Relaxed point defects in PbS (Cmcm)

Each is one defect in a periodic cell, named by the atoms that it adds and removes. Nearby atoms may have rearranged, and its site needn't be the most stable one. Unless it was free, the lattice is the bulk crystal's, which may come from another functional.

One interstitial Tl atom (Pb24S24Tl, charge +3), relaxed in r2SCAN+rVV10:
49
Lattice="0 -11.7337 0 -6.1959 -5.8668 8.5164 -6.1959 -5.8668 -8.5164" pbc="T T T"
Pb -6.098 -16.11 -7.355
S -6.098 -13.412 -7.317
S -6.251 -10.019 -5.38
S -8.249 -15.889 -5.319
Pb -8.288 -13.192 -5.27
Pb -6.151 -7.325 -5.304
S -4.104 -4.259 -5.342
Pb -4.908 -11.069 -3.332
S -8.276 -19.19 -3.179
Pb -6.175 -16.109 -3.209
S -6.274 -13.38 -3.168
Pb -8.355 -10.116 -3.198
S -4.181 -7.166 -3.18
Tl -2.598 -9.05 -3.128
Pb -10.328 -19.067 -1.087
S -8.243 -15.889 -1.107
Pb -8.289 -13.196 -1.109
S -10.293 -10.036 -1.052
S -6.202 -10.044 -1.135
Pb -6.111 -7.351 -1.1
S -4.114 -4.201 -1.064
Pb -3.959 -13.29 -0.992
S -1.992 -10.097 -0.948
Pb -1.848 -7.19 -0.616
S -8.235 -19.307 1.022
Pb -10.345 -16.118 1.01
Pb -6.13 -16.141 0.966
S -6.137 -13.447 0.994
Pb -8.189 -10.223 1.02
S -10.35 -13.431 1.064
S -2.082 -13.373 1.125
Pb -4.115 -10.261 1.103
S -4.129 -7.572 1.075
Pb -2.114 -4.31 1.072
Pb -8.148 -13.106 2.787
Pb -10.04 -19.218 3.11
S -8.248 -15.914 3.136
Pb -4.163 -13.186 3.219
S -6.187 -10.118 3.166
Pb -6.156 -7.443 3.219
S -4.142 -4.154 3.163
S -8.223 -19.39 5.333
Pb -5.847 -16.31 5.337
Pb -8.199 -10.387 5.316
Pb -4.072 -10.248 5.327
S -4.14 -7.544 5.337
S -6.302 -13.576 5.363
Pb -6.212 -7.435 7.441
S -6.213 -10.126 7.467

One interstitial Tl atom (Pb24S24Tl, charge +1), loosely relaxed in r2SCAN+rVV10:
49
Lattice="0 -11.7337 0 -6.1959 -5.8668 8.5164 -6.1959 -5.8668 -8.5164" pbc="T T T"
Pb -6.35 -16.216 -7.791
S -6.318 -13.462 -7.787
S -8.13 -15.764 -5.352
Pb -5.357 -14.104 -5.324
S -6.228 -9.991 -5.324
Pb -6.157 -7.215 -5.269
S -3.977 -4.625 -5.346
S -8.235 -19.213 -3.157
Pb -8.251 -10.162 -3.176
S -4.161 -7.577 -3.241
Pb -4.353 -10.214 -3.1
Pb -6.303 -16.101 -2.813
S -6.289 -13.34 -2.835
S -2.115 -10.045 -1.186
Pb -2.106 -7.322 -1.198
Pb -10.336 -19.049 -1.054
S -10.29 -10.022 -1.068
S -4.083 -4.143 -1.07
S -8.301 -15.902 -0.968
Pb -4.078 -13.176 -1.006
S -6.158 -9.981 -1.049
Pb -6.248 -7.329 -1.017
Pb -8.266 -13.172 -0.91
S -8.165 -19.315 1.065
Pb -6.14 -16.094 1.129
Pb -10.434 -16.013 1.058
S -6.142 -13.401 1.092
S -1.991 -13.364 1.067
Pb -8.293 -10.239 1.069
Pb -4.069 -10.231 1.114
S -4.098 -7.536 1.081
Pb -1.992 -4.307 1.06
S -10.349 -13.384 1.16
S -8.078 -15.804 3.167
Pb -4.105 -13.221 3.206
Pb -8.283 -13.112 3.208
S -6.122 -10.114 3.188
Pb -6.069 -7.467 3.203
Pb -2.318 -7.199 3.182
S -4.07 -4.183 3.18
Tl -9.335 -18.119 3.29
Pb -6.146 -16.083 5.284
S -6.116 -13.401 5.327
Pb -4.064 -10.26 5.308
Pb -8.277 -10.241 5.32
S -4.062 -7.558 5.326
S -8.131 -19.325 5.436
S -6.094 -10.077 7.441
Pb -6.146 -7.392 7.434

One interstitial Tl atom (Pb24S24Tl, charge +2, atomic moments summing to 0.7 μB), loosely relaxed in r2SCAN+rVV10:
49
Lattice="0 -11.7337 0 -6.1959 -5.8668 8.5164 -6.1959 -5.8668 -8.5164" pbc="T T T"
Pb -6.11 -16.12 -7.351
S -6.092 -13.408 -7.309
S -6.247 -10.007 -5.366
S -8.261 -15.904 -5.32
Pb -8.281 -13.211 -5.277
Pb -6.159 -7.32 -5.295
S -4.054 -4.197 -5.314
Pb -4.969 -11.096 -3.326
S -8.291 -19.204 -3.181
Pb -6.116 -16.136 -3.201
S -6.288 -13.406 -3.167
Pb -8.398 -10.131 -3.197
S -4.288 -6.992 -3.163
Tl -2.798 -9.1 -3.147
S -6.205 -10.038 -1.154
Pb -10.341 -19.086 -1.098
S -8.248 -15.905 -1.1
Pb -8.276 -13.208 -1.102
S -10.31 -10.048 -1.057
Pb -6.127 -7.346 -1.078
S -4.072 -4.152 -1.097
Pb -3.953 -13.259 -0.992
S -1.909 -10.063 -0.844
Pb -1.824 -7.262 -0.666
S -8.236 -19.326 1.046
Pb -10.301 -16.131 1.021
Pb -6.165 -16.149 0.971
S -6.122 -13.434 0.978
Pb -8.178 -10.238 1.036
S -10.32 -13.437 1.083
S -2.102 -13.39 1.099
Pb -4.061 -10.265 1.088
S -4.111 -7.574 1.059
Pb -2.113 -4.33 1.064
Pb -8.101 -13.192 2.813
S -8.155 -15.964 3.01
Pb -10.023 -19.168 3.101
Pb -4.157 -13.203 3.223
S -6.173 -10.114 3.161
Pb -6.139 -7.434 3.209
S -4.161 -4.167 3.175
S -8.196 -19.353 5.328
Pb -5.938 -16.258 5.343
Pb -8.216 -10.382 5.31
Pb -4.089 -10.243 5.327
S -4.134 -7.544 5.347
S -6.282 -13.552 5.361
S -6.206 -10.113 7.474
Pb -6.206 -7.429 7.461

One interstitial Tl atom (Pb24S24Tl, charge +3), relaxed in HSE06:
49
Lattice="0 -11.7337 0 -6.1959 -5.8668 8.5164 -6.1959 -5.8668 -8.5164" pbc="T T T"
Pb -6.098 -16.098 -7.351
S -6.1 -13.419 -7.321
S -6.251 -10.027 -5.375
S -8.246 -15.887 -5.317
Pb -8.286 -13.21 -5.272
Pb -6.147 -7.346 -5.303
S -4.113 -4.246 -5.347
Pb -4.927 -11.076 -3.326
S -8.279 -19.2 -3.179
Pb -6.179 -16.094 -3.206
S -6.275 -13.377 -3.164
Pb -8.358 -10.107 -3.194
S -4.176 -7.181 -3.178
Tl -2.588 -9.046 -3.135
Pb -10.321 -19.083 -1.092
S -8.244 -15.887 -1.11
Pb -8.289 -13.213 -1.109
S -6.211 -10.053 -1.138
S -10.286 -10.031 -1.055
Pb -6.105 -7.373 -1.106
S -4.116 -4.2 -1.057
Pb -3.956 -13.304 -0.985
S -1.999 -10.069 -0.966
Pb -1.847 -7.199 -0.61
S -8.236 -19.318 1.029
Pb -10.347 -16.1 1.007
Pb -6.128 -16.122 0.966
S -6.135 -13.447 0.996
Pb -8.189 -10.212 1.023
S -10.352 -13.434 1.064
S -2.083 -13.386 1.12
Pb -4.11 -10.244 1.106
S -4.128 -7.575 1.078
Pb -2.112 -4.303 1.082
Pb -8.148 -13.113 2.776
Pb -10.039 -19.222 3.097
S -8.251 -15.891 3.148
Pb -4.158 -13.201 3.217
S -6.184 -10.111 3.163
Pb -6.156 -7.449 3.217
S -4.139 -4.149 3.166
S -8.231 -19.393 5.333
Pb -5.833 -16.294 5.343
Pb -8.201 -10.367 5.315
Pb -4.07 -10.229 5.327
S -4.14 -7.544 5.337
S -6.302 -13.59 5.366
Pb -6.217 -7.445 7.436
S -6.212 -10.121 7.465

One interstitial Tl atom (Pb24S24Tl, charge +2, atomic moments summing to 0.7 μB), relaxed in HSE06:
49
Lattice="0 -11.7337 0 -6.1959 -5.8668 8.5164 -6.1959 -5.8668 -8.5164" pbc="T T T"
Pb -6.11 -16.11 -7.343
S -6.095 -13.425 -7.317
S -6.256 -10.003 -5.373
S -8.259 -15.901 -5.318
Pb -8.276 -13.228 -5.282
Pb -6.144 -7.332 -5.285
S -4.063 -4.188 -5.311
Pb -5.001 -11.114 -3.322
S -8.292 -19.217 -3.182
Pb -6.11 -16.131 -3.196
S -6.302 -13.429 -3.157
Pb -8.409 -10.127 -3.194
Tl -2.808 -9.125 -3.156
S -4.269 -7.012 -3.16
S -6.224 -10.037 -1.152
Pb -10.335 -19.095 -1.108
S -8.245 -15.901 -1.103
Pb -8.283 -13.224 -1.097
S -10.31 -10.037 -1.059
Pb -6.114 -7.355 -1.092
S -4.074 -4.161 -1.098
Pb -3.943 -13.278 -0.989
S -1.904 -10.021 -0.845
Pb -1.82 -7.252 -0.668
S -8.235 -19.333 1.05
Pb -10.297 -16.111 1.018
Pb -6.163 -16.136 0.97
S -6.122 -13.445 0.982
Pb -8.181 -10.23 1.042
S -10.328 -13.439 1.088
S -2.099 -13.404 1.097
Pb -4.058 -10.25 1.095
S -4.114 -7.58 1.061
Pb -2.112 -4.326 1.065
Pb -8.102 -13.181 2.815
S -8.142 -15.925 3.003
Pb -10.022 -19.172 3.099
Pb -4.151 -13.212 3.225
S -6.174 -10.103 3.159
Pb -6.141 -7.441 3.213
S -4.157 -4.156 3.172
S -8.2 -19.357 5.332
Pb -5.939 -16.235 5.343
Pb -8.218 -10.354 5.309
Pb -4.085 -10.234 5.327
S -4.134 -7.556 5.343
S -6.277 -13.559 5.365
Pb -6.201 -7.438 7.449
S -6.204 -10.104 7.469

One interstitial Tl atom (Pb24S24Tl, charge +1), relaxed in HSE06:
49
Lattice="0 -11.7337 0 -6.1959 -5.8668 8.5164 -6.1959 -5.8668 -8.5164" pbc="T T T"
Pb -6.363 -16.214 -7.791
S -6.317 -13.497 -7.796
S -8.141 -15.762 -5.359
S -3.987 -4.599 -5.353
Pb -5.344 -14.07 -5.32
S -6.228 -9.988 -5.328
Pb -6.155 -7.239 -5.273
S -4.158 -7.583 -3.251
S -8.228 -19.229 -3.159
Pb -8.25 -10.156 -3.184
Pb -4.365 -10.201 -3.094
Pb -6.309 -16.099 -2.819
S -6.286 -13.368 -2.828
S -2.112 -10.035 -1.186
Pb -2.098 -7.337 -1.204
Pb -10.343 -19.062 -1.071
S -10.288 -10.013 -1.064
S -4.077 -4.141 -1.081
S -8.303 -15.891 -0.969
Pb -4.088 -13.193 -0.997
S -6.161 -9.971 -1.048
Pb -6.257 -7.335 -1.029
Pb -8.255 -13.183 -0.908
Pb -10.45 -15.999 1.047
S -8.148 -19.321 1.059
Pb -6.127 -16.079 1.119
S -6.149 -13.405 1.11
S -1.991 -13.377 1.073
Pb -8.302 -10.233 1.085
Pb -4.07 -10.223 1.118
S -4.1 -7.544 1.084
Pb -1.998 -4.301 1.074
S -10.347 -13.382 1.166
S -8.061 -15.788 3.159
Pb -4.103 -13.231 3.206
Pb -8.309 -13.11 3.202
S -6.117 -10.105 3.187
Pb -6.047 -7.471 3.204
Pb -2.321 -7.234 3.184
S -4.069 -4.173 3.182
Tl -9.308 -18.11 3.3
Pb -6.14 -16.071 5.293
S -6.125 -13.407 5.319
Pb -8.29 -10.238 5.307
Pb -4.068 -10.248 5.31
S -4.063 -7.565 5.33
S -8.119 -19.336 5.457
S -6.095 -10.059 7.44
Pb -6.15 -7.393 7.445
